Relaxed structures from a DFT study of interstitial H in amorphous In-Zn oxide (In:Zn = 2:1)

They can include metastable forms and reference structures, such as a clean host or a free molecule. Learned potentials proposed many of the starting structures, and made any amorphous part.

A periodic cell (HIn48O96Zn24, charge +1), relaxed in r2SCAN:
169
Lattice="13.0218 0 0 0 13.0218 0 0 0 13.0218" pbc="T T T"
O 3.637 4.796 0.175
O 2.668 1.065 0.322
In 0.066 7.642 0.304
O 2.208 7.652 0.424
H 8.076 6.562 0.47
O 5.068 1.996 0.61
O 10.963 8.048 0.597
O 2.515 10.932 0.605
Zn 12.924 4.645 0.715
Zn 10.452 6.2 0.74
In 5.611 5.827 0.92
Zn 3.283 9.239 0.907
O 0.351 12.821 0.927
In 6.933 2.743 0.971
Zn 7.172 8.833 0.956
O 6.444 12.272 1.044
In 3.218 2.97 1.107
O 10.919 4.285 1.096
O 1.007 3.205 1.189
O 7.484 6.909 1.168
O 5.214 9.385 1.27
O 10.18 0.077 1.435
In 8.456 11.759 1.389
O 11.578 10.417 1.49
In 2.401 12.583 1.837
O 0.365 6.267 1.908
O 8.531 9.74 2.085
O 6.167 4.268 2.417
In 2.412 6.714 2.369
In 12.068 12.167 2.393
In 10.549 8.865 2.495
O 4.501 6.64 2.599
O 7.47 1.721 2.738
O 3.011 4.052 2.908
O 10.432 6.505 2.887
O 2.726 8.855 2.892
Zn 9.378 0.859 3.14
In 10.495 4.256 3.148
In 5.916 12.706 3.085
O 3.824 0.067 3.205
In 4.898 8.766 3.276
O 1.062 11.71 3.347
O 8.075 12.268 3.432
O 12.404 8.669 3.664
O 1.015 1.473 3.799
In 4.688 4.831 3.809
In 1.282 3.528 3.907
In 12.598 6.579 3.889
O 5.773 10.627 3.865
O 10.377 2.363 3.991
O 8.647 4.73 4.034
O 6.909 8.036 3.95
O 11.175 12.91 4.03
O 12.389 4.485 4.117
In 1.201 9.79 4.054
In 7.275 3.193 4.179
In 8.622 6.795 4.154
In 7.898 10.139 4.223
O 1.71 6.39 4.298
Zn 12.221 1.485 4.423
O 9.624 8.722 4.405
Zn 2.308 0.076 4.61
O 5.397 3.36 5.242
O 5.864 12.898 5.283
O 4.324 8.764 5.402
O 4.785 6.094 5.46
O 9.052 11.278 5.639
O 8.061 1.983 5.71
In 11.368 8.832 5.688
Zn 10.923 11.903 5.663
Zn 7.819 12.98 5.726
In 2.783 7.287 5.837
O 12.356 10.621 5.833
In 4.847 10.928 5.805
Zn 4.965 1.491 5.906
O 1.579 4.113 5.878
O 11.658 6.736 5.867
In 6.177 7.771 5.942
O 1.304 8.777 5.877
O 2.738 11.462 5.887
O 3.058 1.186 6.083
In 10.116 2.391 6.201
O 12.3 2.435 6.192
O 8.043 6.696 6.324
O 6.805 9.78 6.428
In 12.601 4.614 6.503
O 10.724 0.384 6.833
Zn 2.119 2.619 6.908
O 10.48 4.451 6.952
In 4.794 4.727 7.031
Zn 9.982 6.53 6.986
In 1.093 10.461 7.145
O 9.979 8.744 7.328
Zn 12.657 0.993 7.446
Zn 2.851 12.815 7.437
Zn 7.334 2.598 7.529
In 8.494 10.526 7.507
O 3.106 6.193 7.61
O 5.768 1.499 7.731
O 7.927 12.673 7.701
O 0.892 12.524 7.832
O 6.627 4.426 7.983
O 5.68 7.552 8.017
O 4.827 11.158 7.977
O 3.641 3.397 8.07
O 9.15 2.297 8.187
O 0.305 5.194 8.36
In 7.352 6.326 8.447
Zn 5.8 9.474 8.505
O 1.169 2.309 8.601
O 2.41 9.41 8.602
In 9.744 0.246 8.723
O 12.684 10.287 8.847
In 6.147 12.664 8.809
In 9.754 4.134 8.949
O 9.427 6.243 8.935
In 2.2 4.573 9.089
In 3.602 7.538 9.099
In 10.914 9.206 9.111
O 9.833 11.065 9.101
O 3.58 0.074 9.212
Zn 4.782 2.175 9.213
O 11.733 0.882 9.282
O 7.111 10.638 9.292
O 12.17 7.715 9.819
In 12.967 12.233 9.782
Zn 2.347 1.395 9.924
In 3.572 10.965 9.883
In 0.854 8.995 10.09
O 4.634 9.036 10.147
In 12.709 2.556 10.192
O 3.894 5.424 10.221
In 12.714 5.775 10.308
O 11.259 4.11 10.37
O 1.868 7.185 10.435
O 6.17 1.016 10.475
O 7.274 6.881 10.501
O 8.479 3.646 10.562
O 1.602 11.056 10.646
O 9.035 0.26 10.711
O 1.05 4.12 10.831
Zn 9.294 7.116 10.828
O 3.812 2.404 10.893
O 9.787 8.983 10.935
In 8.412 10.724 10.852
O 0.869 0.867 11.03
Zn 7.854 1.81 11
Zn 6.019 8.214 11.319
Zn 7.524 5.138 11.361
Zn 4.61 4.063 11.513
O 4.616 11.76 11.576
O 11.898 11.781 11.642
In 4.606 0.743 12.041
In 3.079 6.421 11.958
O 0.035 9.32 12.131
O 11.601 2.028 12.189
In 10.076 3.642 12.213
O 7.023 9.669 12.179
In 10.396 0.258 12.326
O 9.276 5.754 12.265
O 12.429 5.935 12.383
O 6.296 4.32 12.538
O 4.94 7.164 12.494
In 10.986 9.912 12.498
In 0.802 11.262 12.555
O 9.367 11.298 12.584
O 8.61 2.206 12.854
In 0.572 1.615 12.97
Zn 5.592 10.874 12.972

A periodic cell (HIn48O96Zn24, charge +1), relaxed in HSE06:
169
Lattice="13.0218 0 0 0 13.0218 0 0 0 13.0218" pbc="T T T"
O 3.609 4.803 0.177
O 2.657 1.066 0.346
In 0.068 7.628 0.28
H 8.044 6.559 0.449
O 2.202 7.664 0.43
O 5.059 2.012 0.58
O 10.982 8.041 0.602
O 2.492 10.932 0.613
Zn 12.915 4.656 0.736
Zn 10.418 6.206 0.769
In 5.586 5.834 0.92
Zn 3.284 9.254 0.924
O 0.337 12.811 0.919
In 6.906 2.772 0.978
Zn 7.165 8.834 0.961
In 3.206 2.972 1.101
O 10.917 4.297 1.106
O 7.459 6.908 1.144
O 6.459 12.245 1.064
O 1.007 3.204 1.163
O 5.214 9.394 1.299
O 10.174 0.07 1.4
In 8.472 11.754 1.376
O 11.539 10.417 1.498
In 2.384 12.576 1.835
O 0.366 6.292 1.912
O 8.54 9.742 2.08
O 6.15 4.288 2.415
In 2.398 6.767 2.377
In 12.066 12.154 2.385
In 10.56 8.849 2.496
O 4.476 6.634 2.601
O 7.513 1.778 2.723
O 3.028 3.97 2.939
O 10.418 6.511 2.893
O 2.736 8.871 2.909
Zn 9.375 0.89 3.094
In 5.909 12.637 3.091
O 3.827 0.006 3.188
In 10.5 4.259 3.156
In 4.907 8.757 3.29
O 1.045 11.687 3.329
O 8.07 12.272 3.41
O 12.406 8.66 3.672
O 1.017 1.464 3.808
In 4.676 4.822 3.805
In 1.283 3.507 3.917
In 12.61 6.576 3.897
O 5.799 10.599 3.904
O 10.385 2.371 3.991
O 8.652 4.739 4.024
O 6.92 8.035 3.971
O 11.175 12.901 4.008
O 12.401 4.49 4.097
In 1.192 9.785 4.05
In 7.287 3.206 4.179
In 8.625 6.796 4.17
In 7.919 10.142 4.194
O 1.72 6.413 4.297
Zn 12.217 1.473 4.422
O 9.626 8.724 4.393
Zn 2.346 0.079 4.612
O 5.418 3.366 5.234
O 5.86 12.887 5.272
O 4.341 8.754 5.404
O 4.785 6.082 5.453
O 9.026 11.26 5.634
Zn 10.908 11.904 5.65
O 8.072 1.992 5.704
In 11.348 8.823 5.686
Zn 7.809 12.984 5.729
In 2.792 7.301 5.831
In 4.853 10.921 5.828
Zn 4.978 1.493 5.904
O 1.557 4.107 5.871
O 11.652 6.739 5.854
O 1.336 8.803 5.87
O 12.331 10.598 5.855
O 2.761 11.466 5.894
In 6.185 7.77 5.954
O 3.07 1.196 6.091
In 10.121 2.377 6.202
O 12.289 2.427 6.188
O 8.051 6.698 6.321
In 12.601 4.592 6.51
O 6.78 9.767 6.505
O 10.724 0.376 6.838
Zn 2.124 2.629 6.915
O 10.498 4.437 6.963
In 4.798 4.738 7.025
Zn 9.988 6.515 6.994
In 1.085 10.461 7.145
O 9.987 8.749 7.339
Zn 2.849 12.816 7.44
Zn 12.662 0.997 7.465
Zn 7.34 2.607 7.521
In 8.497 10.53 7.511
O 3.117 6.229 7.605
O 5.782 1.492 7.732
O 7.943 12.67 7.704
O 0.892 12.499 7.832
O 6.622 4.439 7.966
O 5.691 7.537 8.017
O 4.832 11.198 7.995
O 3.631 3.428 8.069
O 9.16 2.296 8.177
O 0.32 5.217 8.342
In 7.35 6.319 8.449
Zn 5.813 9.491 8.489
O 1.133 2.278 8.576
O 2.404 9.433 8.606
In 9.753 0.243 8.727
In 6.179 12.666 8.815
O 9.414 6.219 8.93
O 12.685 10.285 8.862
In 9.76 4.119 8.951
In 2.208 4.619 9.078
In 3.596 7.568 9.094
In 10.926 9.206 9.11
O 9.823 11.05 9.107
O 3.556 0.092 9.225
Zn 4.756 2.144 9.192
O 11.74 0.861 9.294
O 7.118 10.656 9.309
O 12.184 7.711 9.811
In 12.983 12.228 9.783
Zn 2.323 1.419 9.927
In 3.575 10.984 9.886
In 0.854 9.001 10.091
O 4.642 9.052 10.121
In 12.704 2.547 10.194
O 3.873 5.442 10.229
In 12.707 5.763 10.289
O 11.262 4.1 10.367
O 1.899 7.228 10.442
O 6.18 0.995 10.477
O 7.278 6.869 10.495
O 8.487 3.651 10.553
O 9.082 0.306 10.713
O 1.606 11.057 10.652
O 1.047 4.112 10.775
Zn 9.29 7.098 10.823
O 3.817 2.4 10.882
O 9.809 8.965 10.936
In 8.418 10.661 10.854
O 0.856 0.878 11.041
Zn 7.861 1.812 11.017
Zn 6.007 8.197 11.306
Zn 7.529 5.123 11.372
Zn 4.579 4.072 11.52
O 4.588 11.773 11.595
O 11.91 11.768 11.642
In 4.602 0.754 12.024
In 3.077 6.44 11.964
O 0.029 9.32 12.136
O 11.597 2.028 12.198
In 10.073 3.64 12.222
O 7.014 9.654 12.177
In 10.431 0.234 12.303
O 9.279 5.747 12.275
O 12.481 5.926 12.36
O 6.269 4.345 12.539
O 4.923 7.176 12.505
In 10.989 9.905 12.506
In 0.803 11.254 12.55
O 9.366 11.284 12.561
O 8.574 2.271 12.865
In 0.566 1.606 12.98
Zn 5.603 10.879 12.963

A periodic cell (HIn48O96Zn24, charge -1), relaxed in r2SCAN:
169
Lattice="13.0218 0 0 0 13.0218 0 0 0 13.0218" pbc="T T T"
O 3.612 4.807 0.224
O 2.816 0.994 0.37
O 2.107 7.717 0.446
In 12.992 7.653 0.375
Zn 3.585 9.007 0.376
O 5.223 2.183 0.523
O 2.617 10.714 0.527
O 10.915 7.99 0.552
Zn 13.004 4.669 0.79
In 5.454 6.079 0.8
Zn 9.984 6.263 0.791
Zn 7.213 8.855 0.937
O 0.486 12.73 0.925
O 11.081 4.409 1.011
O 6.436 12.362 1.028
In 7.107 2.92 1.076
In 3.328 2.913 1.154
O 1.109 3.175 1.22
O 7.354 6.95 1.15
O 5.266 9.442 1.279
In 8.439 11.804 1.372
O 10.297 0.023 1.472
O 11.663 10.31 1.512
In 2.541 12.347 1.785
H 8.669 3.845 1.89
O 0.334 6.299 1.984
O 8.528 9.792 2.059
In 2.34 7.009 2.418
In 12.154 12.096 2.387
In 10.498 8.787 2.522
O 4.401 6.7 2.568
O 9.962 6.528 2.695
O 6.41 4.726 2.78
O 6.916 1.829 2.884
In 10.356 4.206 3.019
O 3.177 3.736 3.05
In 7.859 6.392 3.137
O 2.694 8.966 3.095
In 5.952 12.885 3.105
O 3.821 0.001 3.196
Zn 9.59 0.672 3.279
In 4.847 8.91 3.277
O 1.092 11.663 3.328
O 8.127 12.398 3.369
O 12.381 8.536 3.695
O 0.981 1.439 3.802
In 1.266 3.489 3.809
In 4.615 4.928 3.85
O 6.819 8.046 3.912
O 5.84 10.724 3.861
O 10.334 2.316 4.002
O 12.31 4.419 3.978
In 12.715 6.494 3.994
O 11.285 12.827 4.072
In 1.076 9.792 4.181
In 7.926 10.171 4.229
In 7.279 3.272 4.306
O 1.819 6.324 4.322
O 8.745 4.826 4.403
O 9.649 8.954 4.39
Zn 12.219 1.482 4.452
Zn 2.302 0.071 4.568
O 5.388 3.45 5.347
O 5.838 12.958 5.329
O 4.382 8.829 5.444
O 4.765 6.165 5.498
O 8.982 11.439 5.645
O 11.475 6.576 5.733
In 11.215 8.709 5.724
Zn 10.927 11.817 5.704
Zn 7.757 0.019 5.817
O 8.046 2.02 5.804
O 1.47 4.074 5.807
O 12.35 10.492 5.81
In 4.856 10.977 5.795
Zn 4.946 1.571 5.944
In 2.86 7.34 5.871
O 2.706 11.45 5.88
Zn 9.552 5.87 6.016
In 6.247 7.797 5.95
O 1.277 8.685 5.96
O 3.046 1.18 6.065
O 12.26 2.397 6.218
In 10.103 2.298 6.253
O 6.835 9.814 6.418
In 12.529 4.554 6.499
O 7.858 6.596 6.515
O 10.757 0.316 6.886
Zn 2.114 2.639 6.863
O 10.416 4.341 6.943
In 4.877 4.781 7.066
In 1.076 10.412 7.187
O 9.899 8.945 7.342
Zn 2.823 12.806 7.419
Zn 12.69 0.973 7.492
In 8.491 10.601 7.522
Zn 7.357 2.614 7.657
O 3.152 6.215 7.653
O 5.761 1.54 7.767
O 7.913 12.741 7.783
O 0.881 12.462 7.859
O 3.633 3.428 8.023
O 4.831 11.181 7.954
O 5.661 7.588 8.072
O 6.594 4.407 8.188
O 9.186 2.3 8.279
O 0.293 5.203 8.296
O 1.151 2.213 8.527
Zn 5.798 9.508 8.492
In 7.377 6.372 8.553
O 2.413 9.436 8.623
In 9.764 0.242 8.785
In 6.096 12.694 8.84
O 12.648 10.256 8.879
In 9.745 4.187 9.014
In 2.235 4.661 8.993
O 9.398 6.224 9.098
In 10.864 9.175 9.119
O 3.582 0.068 9.19
Zn 4.841 2.315 9.233
In 3.681 7.518 9.214
O 9.836 11.099 9.162
O 11.755 0.857 9.342
O 7.098 10.676 9.3
In 12.984 12.209 9.833
Zn 2.409 1.445 9.895
O 12.111 7.685 9.88
In 3.558 10.994 9.881
In 0.831 8.966 10.077
In 12.771 2.526 10.203
O 4.64 9.126 10.16
O 3.842 5.448 10.32
In 12.729 5.755 10.255
O 1.854 7.175 10.306
O 11.331 4.088 10.387
O 6.208 1.049 10.488
O 7.212 6.914 10.625
O 8.504 3.621 10.656
O 1.153 4.071 10.696
O 1.596 11.033 10.669
O 9.058 0.236 10.765
Zn 9.302 7.149 10.841
O 3.866 2.443 10.898
In 8.411 10.777 10.858
O 0.956 0.885 11.038
O 9.76 9.016 10.961
Zn 7.89 1.792 11.06
Zn 5.962 8.251 11.352
Zn 7.62 5.175 11.48
Zn 4.639 4.117 11.576
O 4.643 11.815 11.564
O 11.933 11.78 11.701
In 2.596 6.187 12.001
In 4.708 0.797 12.072
O 9.454 5.685 12.129
O 13.006 9.272 12.097
O 11.703 2.004 12.241
O 7.007 9.715 12.174
In 10.152 3.595 12.259
O 0.267 5.922 12.308
In 10.44 0.267 12.363
O 4.546 7.408 12.445
In 10.968 9.912 12.522
O 6.294 4.495 12.649
In 0.837 11.13 12.594
O 9.377 11.313 12.609
O 8.69 2.109 12.888
In 0.696 1.549 13.008
Zn 5.619 10.946 12.979

A periodic cell (HIn48O96Zn24, charge -1), relaxed in HSE06:
169
Lattice="13.0218 0 0 0 13.0218 0 0 0 13.0218" pbc="T T T"
O 3.581 4.82 0.215
O 2.789 1.003 0.385
In 13.015 7.643 0.363
Zn 3.565 9.029 0.439
O 5.178 2.193 0.515
O 2.111 7.718 0.469
O 2.594 10.734 0.548
O 10.952 7.978 0.553
Zn 13.008 4.678 0.783
In 5.425 6.091 0.789
Zn 10.03 6.244 0.789
O 0.465 12.722 0.917
O 11.082 4.41 1.004
Zn 7.195 8.851 0.954
O 6.466 12.342 1.046
In 3.293 2.931 1.145
In 7.045 2.941 1.097
O 1.096 3.166 1.193
O 7.306 6.947 1.164
O 5.259 9.453 1.306
In 8.464 11.793 1.346
O 10.301 0.008 1.43
O 11.625 10.305 1.512
In 2.52 12.363 1.791
H 8.685 3.854 1.948
O 0.349 6.304 1.981
O 8.536 9.79 2.044
In 2.348 6.992 2.428
In 12.156 12.066 2.378
In 10.501 8.766 2.516
O 4.396 6.67 2.569
O 9.934 6.545 2.689
O 6.409 4.696 2.781
O 6.889 1.833 2.888
O 3.149 3.759 3.041
In 10.346 4.189 3.015
In 7.845 6.37 3.119
O 2.723 8.945 3.091
In 5.974 12.871 3.104
Zn 9.617 0.667 3.247
O 3.838 12.983 3.181
In 4.873 8.903 3.296
O 1.082 11.628 3.307
O 8.152 12.39 3.34
O 12.39 8.521 3.689
O 0.994 1.437 3.817
In 1.257 3.477 3.825
In 4.622 4.906 3.846
O 12.31 4.418 3.94
O 6.828 8.023 3.924
O 5.879 10.706 3.895
O 10.338 2.307 4.004
In 12.72 6.483 3.989
O 11.296 12.812 4.049
In 1.087 9.764 4.148
In 7.957 10.198 4.194
In 7.288 3.263 4.304
O 1.808 6.351 4.332
O 8.736 4.827 4.404
O 9.674 9.001 4.375
Zn 12.221 1.469 4.455
Zn 2.355 0.079 4.578
O 5.398 3.451 5.343
O 5.847 12.954 5.319
O 4.405 8.824 5.444
O 4.76 6.151 5.486
O 11.481 6.581 5.718
In 11.211 8.705 5.717
O 8.958 11.434 5.652
Zn 10.918 11.815 5.694
Zn 7.752 0.026 5.843
O 8.056 2.027 5.803
O 1.438 4.074 5.804
O 12.337 10.474 5.823
In 4.878 10.976 5.813
In 2.875 7.35 5.857
O 1.326 8.725 5.939
O 2.748 11.468 5.885
Zn 4.96 1.568 5.95
Zn 9.546 5.855 6.017
In 6.262 7.797 5.956
O 3.058 1.202 6.081
O 12.249 2.394 6.215
In 10.106 2.295 6.257
In 12.524 4.549 6.519
O 7.867 6.616 6.534
O 6.813 9.803 6.498
O 10.749 0.313 6.889
Zn 2.106 2.652 6.876
O 10.428 4.337 6.949
In 4.868 4.788 7.056
In 1.078 10.418 7.172
O 9.923 8.968 7.347
Zn 2.831 12.812 7.425
Zn 12.681 0.967 7.499
In 8.499 10.601 7.531
O 3.151 6.243 7.643
Zn 7.36 2.628 7.655
O 5.776 1.529 7.777
O 0.883 12.445 7.849
O 7.931 12.736 7.802
O 3.616 3.459 8.026
O 4.84 11.228 7.972
O 5.656 7.577 8.069
O 6.58 4.419 8.161
O 9.195 2.304 8.269
O 0.304 5.227 8.291
O 1.119 2.193 8.516
Zn 5.811 9.524 8.466
In 7.362 6.363 8.553
O 2.407 9.463 8.618
In 9.77 0.243 8.798
O 12.654 10.257 8.885
In 6.131 12.695 8.861
In 9.743 4.177 9.022
In 2.241 4.704 9.001
O 9.376 6.199 9.093
In 10.881 9.178 9.118
O 3.555 0.086 9.21
Zn 4.803 2.281 9.21
In 3.672 7.559 9.181
O 9.824 11.089 9.183
O 11.764 0.833 9.347
O 7.105 10.686 9.32
In 13.005 12.203 9.821
Zn 2.374 1.463 9.901
O 12.132 7.682 9.865
In 3.567 11.013 9.884
In 0.834 8.976 10.072
O 4.643 9.143 10.131
In 12.753 2.519 10.199
In 12.725 5.746 10.249
O 3.824 5.466 10.322
O 1.885 7.219 10.308
O 11.326 4.085 10.385
O 6.21 1.023 10.507
O 8.497 3.624 10.645
O 7.204 6.902 10.618
O 1.129 4.06 10.654
O 1.606 11.036 10.668
O 9.118 0.312 10.781
Zn 9.291 7.119 10.832
O 3.863 2.44 10.887
In 8.414 10.689 10.862
O 0.931 0.892 11.048
O 9.787 8.985 10.959
Zn 7.884 1.796 11.094
Zn 5.944 8.244 11.335
Zn 7.609 5.162 11.496
Zn 4.603 4.123 11.58
O 4.611 11.828 11.593
O 11.956 11.755 11.688
In 2.624 6.242 11.996
In 4.682 0.81 12.061
O 9.441 5.672 12.14
O 13.02 9.272 12.104
O 11.685 2.001 12.242
O 6.996 9.697 12.18
In 10.498 0.223 12.332
In 10.127 3.586 12.268
O 0.296 5.929 12.288
O 4.534 7.427 12.454
In 10.984 9.893 12.522
In 0.848 11.131 12.582
O 9.388 11.29 12.573
O 6.261 4.51 12.659
O 8.617 2.201 12.924
In 0.676 1.541 13.011
Zn 5.631 10.957 12.981

A periodic cell (In48O96Zn24), relaxed in r2SCAN:
168
Lattice="13.0218 0 0 0 13.0218 0 0 0 13.0218" pbc="T T T"
In 0.672 1.537 0.016
O 8.572 2.4 0.016
O 3.571 4.806 0.19
Zn 3.563 8.935 0.322
O 2.774 0.977 0.373
O 2.109 7.581 0.42
In 12.997 7.657 0.432
O 5.119 2.14 0.595
O 10.915 8.003 0.58
O 2.609 10.653 0.568
In 5.414 6.147 0.7
Zn 9.967 6.292 0.806
Zn 12.897 4.67 0.862
O 0.467 12.713 0.934
Zn 7.209 8.839 0.952
O 6.44 12.357 1.021
In 3.242 2.931 1.135
In 6.91 2.975 1.101
O 10.955 4.385 1.141
O 7.357 6.924 1.136
O 1.065 3.204 1.186
O 5.251 9.401 1.274
In 8.455 11.799 1.333
O 10.291 0.048 1.442
O 11.653 10.337 1.502
In 2.559 12.336 1.78
O 0.308 6.285 2.045
O 8.538 9.787 2.036
In 2.381 6.916 2.396
In 12.144 12.101 2.407
O 4.459 6.646 2.541
In 10.514 8.813 2.533
O 6.529 4.61 2.69
O 9.966 6.546 2.718
O 7.13 1.811 2.853
O 3.205 3.782 3.029
In 7.867 6.414 3.129
O 2.7 8.884 3.09
In 5.992 12.874 3.093
Zn 9.553 0.747 3.218
In 10.523 4.332 3.2
O 3.855 13.003 3.19
In 4.851 8.901 3.268
O 1.108 11.688 3.332
O 8.16 12.367 3.339
O 12.407 8.596 3.691
O 1.039 1.501 3.831
In 4.719 4.902 3.809
In 1.373 3.544 3.944
O 6.826 8.044 3.902
O 5.856 10.719 3.852
O 10.361 2.372 3.989
O 12.422 4.492 4.145
In 12.819 6.595 4.091
O 11.265 12.88 4.064
In 1.138 9.812 4.175
In 7.947 10.216 4.211
In 7.344 3.23 4.335
O 8.767 4.817 4.345
O 1.889 6.267 4.333
Zn 12.258 1.497 4.426
O 9.658 9 4.391
Zn 2.335 0.074 4.565
O 5.439 3.439 5.313
O 5.878 12.974 5.306
O 4.403 8.827 5.432
O 4.813 6.152 5.461
O 11.469 6.65 5.741
In 11.209 8.771 5.741
O 8.975 11.465 5.666
Zn 10.919 11.85 5.696
O 8.085 2.006 5.834
O 12.358 10.536 5.826
In 4.877 10.98 5.775
O 2.71 11.422 5.848
Zn 7.768 0.028 5.87
O 1.55 4.069 5.938
In 2.897 7.348 5.873
In 6.273 7.803 5.944
O 1.282 8.673 5.939
Zn 4.992 1.572 5.964
O 3.103 1.137 6.083
Zn 9.597 5.92 6.051
O 12.302 2.37 6.223
In 10.141 2.28 6.264
O 6.826 9.824 6.444
In 12.558 4.526 6.513
O 7.882 6.584 6.488
O 10.763 0.309 6.925
Zn 2.178 2.564 6.908
O 10.441 4.344 6.906
In 4.901 4.804 7.055
In 1.08 10.424 7.183
O 9.889 9.009 7.361
Zn 2.909 12.745 7.431
Zn 12.691 0.941 7.487
In 8.478 10.642 7.55
O 3.169 6.227 7.648
Zn 7.386 2.616 7.691
O 5.789 1.542 7.792
O 7.927 12.768 7.841
O 4.818 11.226 7.923
O 0.942 12.505 7.869
O 3.694 3.432 8.017
O 5.678 7.564 8.056
O 6.616 4.409 8.178
O 9.223 2.318 8.275
O 0.261 5.214 8.307
Zn 5.773 9.512 8.433
In 7.397 6.371 8.539
O 1.224 2.341 8.614
O 2.399 9.465 8.627
In 9.783 0.283 8.851
In 2.211 4.632 8.919
O 12.655 10.316 8.885
In 6.095 12.707 8.886
In 9.773 4.191 9.004
O 9.43 6.224 9.065
In 10.868 9.25 9.127
O 3.612 0.065 9.228
Zn 4.876 2.35 9.25
O 9.799 11.144 9.241
O 11.812 0.894 9.341
In 3.689 7.46 9.284
O 7.063 10.676 9.308
O 12.103 7.742 9.84
In 0.018 12.247 9.844
Zn 2.445 1.441 9.918
In 3.562 10.981 9.894
In 0.833 8.993 10.078
O 4.653 9.126 10.107
In 12.809 2.581 10.236
In 12.685 5.819 10.235
O 3.81 5.449 10.284
O 1.809 7.181 10.322
O 11.351 4.106 10.391
O 6.233 1.061 10.548
O 8.518 3.659 10.643
O 7.241 6.915 10.613
O 1.208 4.226 10.745
O 1.611 11.047 10.702
O 9.162 0.467 10.843
Zn 9.332 7.127 10.814
O 3.884 2.449 10.912
In 8.37 10.673 10.875
O 9.765 8.993 10.966
O 0.962 0.937 11.052
Zn 7.876 1.877 11.159
Zn 5.98 8.263 11.307
Zn 4.61 4.156 11.533
Zn 7.623 5.181 11.489
O 4.631 11.801 11.591
O 11.973 11.764 11.69
In 2.361 5.966 11.939
In 4.691 0.787 12.082
O 9.469 5.696 12.142
O 13.01 9.251 12.117
O 6.992 9.702 12.196
O 11.704 2.05 12.268
In 10.152 3.623 12.266
O 0.065 5.911 12.348
In 10.55 0.227 12.352
O 4.551 7.453 12.364
In 10.971 9.899 12.519
O 6.242 4.517 12.619
In 0.843 11.099 12.625
O 9.387 11.325 12.556
Zn 5.588 10.925 13.014
